Relaxed structures: amorphous SiO2/HfO2 with an oxide layer of 75% Ba and 25% P

Each slab has the added oxide between SiO2 below and HfO2 above. Learned potentials melted, quenched and relaxed it. DFT then relaxed only its middle, for up to 12 steps.

A slab (Ba6Hf24O107P2Si24), relaxed in r2SCAN:
163
Lattice="10.5 0 0 0 10.5 0 0 0 30" pbc="T T F"
O 4.651 5.591 5.328
O 7.371 4.934 5.356
O 6.246 7.569 5.543
O 1.428 1.684 5.603
O 9.384 2.866 5.598
O 2.756 3.813 5.564
Si 6.162 5.963 5.845
O 9.777 0.232 5.868
O 4.251 1.66 6.03
Si 3.29 5.213 6.147
Si 10.389 1.69 6.172
O 6.855 2.518 6.208
Si 8.045 3.649 6.184
O 2.093 6.323 6.159
O 6.211 10.37 6.169
Si 2.782 2.344 6.252
O 8.3 8.687 6.316
O 0.492 8.458 6.506
Si 6.706 8.83 6.489
Si 5.757 1.38 6.643
Si 9.676 9.382 6.752
Si 1.117 7.121 7.198
O 6.214 5.723 7.451
O 8.59 4.231 7.624
O 3.717 4.89 7.677
O 10.267 6.33 7.684
O 10.495 1.789 7.803
O 2.528 2.356 7.871
O 6.161 8.542 7.986
O 5.701 1.542 8.256
O 9.468 9.701 8.322
Si 9.78 4.975 8.45
O 0.676 4.146 8.488
Si 5.046 5.304 8.483
O 2.06 7.514 8.469
Si 1.121 2.605 8.645
O 5.525 3.991 9.327
O 4.897 6.576 9.449
Si 5.358 8.185 9.425
Si 5.928 2.435 9.595
Si 2.247 8.339 9.807
O 3.798 8.781 9.823
O 1.246 9.621 9.827
Si 10.112 9.644 9.777
O 7.534 2.315 9.893
O 9.68 5.615 9.991
O 1.282 2.383 10.234
O 9.581 0.499 10.394
O 9.636 8.251 10.48
O 6.287 8.536 10.624
Si 10.37 6.857 10.822
Si 8.555 1.604 10.918
O 5.119 1.899 10.892
O 1.52 7.2 10.852
O 9.509 2.725 11.573
Si 0.646 2.596 11.734
O 7.717 0.803 12.016
O 10.133 6.535 12.395
O 1.029 1.193 12.489
Si 4.615 1.879 12.453
O 3.868 0.445 12.735
O 1.01 3.82 12.696
Ba 6.267 7.638 12.868
O 4.002 3.26 12.951
Ba 2.637 5.551 13.223
Si 7.332 0.952 13.548
O 5.878 1.643 13.524
O 9.99 9.947 13.511
O 8.265 5.336 13.634
P 9.359 6.341 13.739
Si 0.866 0.268 13.778
O 2.033 9.649 13.94
O 8.704 7.743 14.011
O 7.388 9.876 14.123
Si 3.583 10.187 14.166
O 4.498 8.888 14.463
Si 8.908 9.31 14.517
O 8.143 1.75 14.635
O 10.413 6.071 14.781
O 5.29 6.245 14.798
Ba 9.979 3.387 14.886
O 0.906 1.156 15.139
Ba 5.574 3.808 15.145
O 3.65 0.785 15.368
O 2.687 6.447 15.645
Hf 4.262 7.417 16.023
O 9.293 9.474 16.021
Hf 2.256 1.468 16.663
Ba 0.747 7.779 16.724
Ba 7.065 0.38 16.798
O 3.062 8.944 16.851
O 7.106 3.075 17.04
O 3.515 2.966 17.07
O 0.746 2.881 17.225
O 7.165 8.111 17.286
O 4.609 7.338 18.184
O 2.132 0.377 18.364
O 5.408 4.956 18.532
P 7.984 8.15 18.515
O 9.222 7.181 18.592
O 5.172 10.224 18.603
O 1.921 5.164 18.669
Hf 6.949 3.564 18.833
Hf 3.652 3.886 18.814
Hf 3.482 9.015 18.764
O 8.545 9.562 18.815
O 8.917 4.395 18.934
Hf 0.414 3.683 18.951
O 1.645 8.043 19.201
O 7.423 1.699 19.444
O 5.074 2.639 19.59
O 10.273 1.962 19.831
O 2.168 2.833 19.816
O 7.211 7.524 19.78
Hf 5.298 6.47 19.964
Hf 5.481 0.786 20.188
Hf 1.664 0.935 20.229
Hf 8.789 5.961 20.205
Hf 8.859 0.503 20.257
Hf 2.075 6.48 20.252
O 3.798 7.684 20.509
O 3.721 5.136 20.619
O 3.528 0 20.658
O 7.046 5.058 20.668
O 0.181 5.3 20.666
O 0.153 10.148 20.78
O 7.073 10.191 20.859
O 1.865 1.003 22.377
O 5.359 1.001 22.371
O 8.868 1.004 22.369
O 1.865 6.252 22.374
O 5.363 6.252 22.374
O 8.866 6.255 22.371
O 1.863 3.729 22.567
O 5.36 3.731 22.563
O 8.862 3.733 22.564
O 1.866 8.978 22.565
O 5.361 8.98 22.57
O 8.865 8.984 22.566
Hf 0.112 4.849 22.857
Hf 7.112 4.85 22.857
Hf 3.612 4.85 22.859
Hf 0.116 10.101 22.858
Hf 3.613 10.099 22.863
Hf 7.113 10.098 22.857
Hf 1.863 2.265 23.959
Hf 5.361 2.264 23.953
Hf 8.863 2.263 23.952
Hf 1.863 7.514 23.957
Hf 5.363 7.513 23.958
Hf 8.864 7.516 23.954
O 0.113 0.975 24.329
O 3.614 0.976 24.331
O 7.114 0.974 24.322
O 0.113 6.226 24.325
O 3.612 6.225 24.329
O 7.114 6.225 24.326
O 0.11 3.416 24.383
O 3.613 3.417 24.385
O 7.11 3.414 24.378
O 0.114 8.668 24.383
O 3.612 8.666 24.389
O 7.113 8.666 24.382

A slab (Ba6Hf24O107P2Si24), relaxed in r2SCAN:
163
Lattice="10.5 0 0 0 10.5 0 0 0 30" pbc="T T F"
O 0.847 8.879 5.182
O 0.932 1.259 5.398
O 0.265 6.257 5.509
O 2.784 7.264 5.524
Si 1.23 7.497 5.952
Si 0.783 10.255 6.033
O 1.045 3.868 6.103
O 5.348 8.243 6.134
O 8.918 4.305 6.171
O 4.71 5.647 6.262
Si 10.377 4.962 6.416
Si 4.135 7.156 6.381
Si 1.398 2.364 6.527
O 9.794 10.191 6.629
O 8.168 1.87 6.753
O 2.973 2.084 6.828
O 4.761 0.127 6.918
O 6.418 3.913 6.949
Si 7.937 3.423 7.126
O 7.31 9.97 7.134
O 2.071 10.156 7.051
Si 5.804 9.42 7.202
Si 8.584 0.428 7.376
Si 3.33 0.616 7.458
Si 5.347 4.935 7.578
O 1.03 7.616 7.582
O 0.608 2.029 7.908
O 3.703 7.353 7.94
O 10.328 5.417 7.978
O 4.253 4.157 8.487
O 5.888 6.121 8.6
O 8.192 3.64 8.699
Si 0.256 6.779 8.747
O 5.713 8.797 8.706
O 9.165 0.664 8.898
Si 4.938 7.411 8.996
O 3.46 0.611 9.065
Si 10.494 1.429 9.334
O 9.421 7.531 9.273
O 1.192 0.528 10.013
O 2.49 2.91 9.988
Si 3.946 3.708 10.017
O 1.182 6.496 10.06
Si 2.601 1.323 10.202
Si 8.381 4.322 10.19
O 7.743 5.812 10.448
O 5.022 2.567 10.483
O 9.956 4.617 10.483
O 4.428 7.461 10.468
Si 8.574 7.215 10.648
O 10.074 2.166 10.706
O 7.698 8.536 10.922
O 3.775 4.833 11.149
Ba 2.622 8.756 11.176
O 5.801 0.078 11.287
O 7.853 3.22 11.287
Si 0.326 5.707 11.272
O 3.339 0.947 11.604
O 8.287 0.522 11.737
Si 4.997 1.453 11.712
Si 8.873 2.033 11.813
O 9.771 6.882 11.768
Si 7.182 9.842 11.757
O 1.387 5.025 12.254
Si 3.003 5.402 12.48
O 2.916 6.986 12.772
O 5.225 2.049 13.134
O 9.372 2.243 13.324
O 7.026 9.242 13.252
O 5.854 6.875 13.487
O 8.836 4.767 13.91
O 3.646 4.897 13.853
Ba 2.566 2.043 14.217
P 6.288 8.173 14.158
Ba 6.254 4.27 14.33
Si 9.499 3.441 14.508
O 4.989 8.835 14.614
Hf 3.663 7.089 14.739
O 2.376 8.697 14.785
O 0.537 3.589 14.94
O 10.394 8.983 15.005
O 7.342 7.903 15.244
Ba 10.014 6.486 15.474
P 1.245 9.309 15.663
O 1.383 0.316 15.81
O 8.624 2.985 15.84
O 3.617 2.714 16.245
O 2.548 6.217 16.183
O 5.054 6.738 16.236
Ba 9.041 0.181 16.692
O 5.958 3.768 17.019
O 8.034 5.744 17.021
O 1.276 8.583 17.033
Hf 6.784 7.252 17.206
Ba 1.265 3.723 17.393
Si 4.546 3.118 17.458
Hf 7.867 3.473 17.749
O 7.067 9.189 17.663
Hf 3.758 6.212 17.813
O 7.245 1.598 17.935
O 3.68 4.275 18.301
O 9.713 2.582 18.531
O 4.701 1.918 18.575
O 0.07 6.034 18.629
O 5.634 6.313 18.619
O 4.566 9.292 18.606
O 9.667 9.072 18.721
Hf 6.053 0.121 18.754
Hf 0.876 8.031 19.007
O 2.809 7.163 19.206
O 7.745 4.564 19.561
O 1.938 2.323 19.861
O 1.861 9.419 19.99
Hf 9.399 5.711 20.198
Hf 0.004 2.135 20.279
O 7.788 7.1 20.294
Hf 3.706 8.918 20.31
O 7.17 10.243 20.27
Hf 3.848 2.313 20.417
Hf 6.178 5.772 20.44
Hf 8.717 9.11 20.462
O 4.566 0.447 20.756
O 5.05 3.948 20.846
O 10.306 7.492 20.841
O 9.995 0.322 20.895
O 10.261 4.01 20.919
O 5.017 7.364 20.951
O 3.643 2.167 22.541
O 8.89 2.165 22.538
O 3.638 5.659 22.544
O 8.887 5.659 22.545
O 3.641 9.158 22.545
O 8.89 9.156 22.543
O 0.916 2.161 22.738
O 6.167 2.16 22.733
O 0.913 5.66 22.747
O 6.165 5.659 22.741
O 0.916 9.158 22.741
O 6.166 9.159 22.738
Hf 5.054 0.41 23.027
Hf 10.304 0.41 23.025
Hf 5.05 3.909 23.026
Hf 10.301 3.91 23.03
Hf 5.051 7.407 23.028
Hf 10.301 7.409 23.034
Hf 2.388 2.16 24.125
Hf 7.638 2.16 24.122
Hf 2.387 5.658 24.13
Hf 7.636 5.658 24.128
Hf 2.387 9.158 24.129
Hf 7.636 9.158 24.126
O 3.681 0.412 24.497
O 8.93 0.412 24.492
O 3.679 3.909 24.5
O 8.929 3.908 24.502
O 3.678 7.409 24.498
O 8.928 7.409 24.504
O 1.241 0.41 24.552
O 6.491 0.411 24.551
O 1.238 3.908 24.557
O 6.488 3.908 24.551
O 1.238 7.412 24.561
O 6.488 7.41 24.554
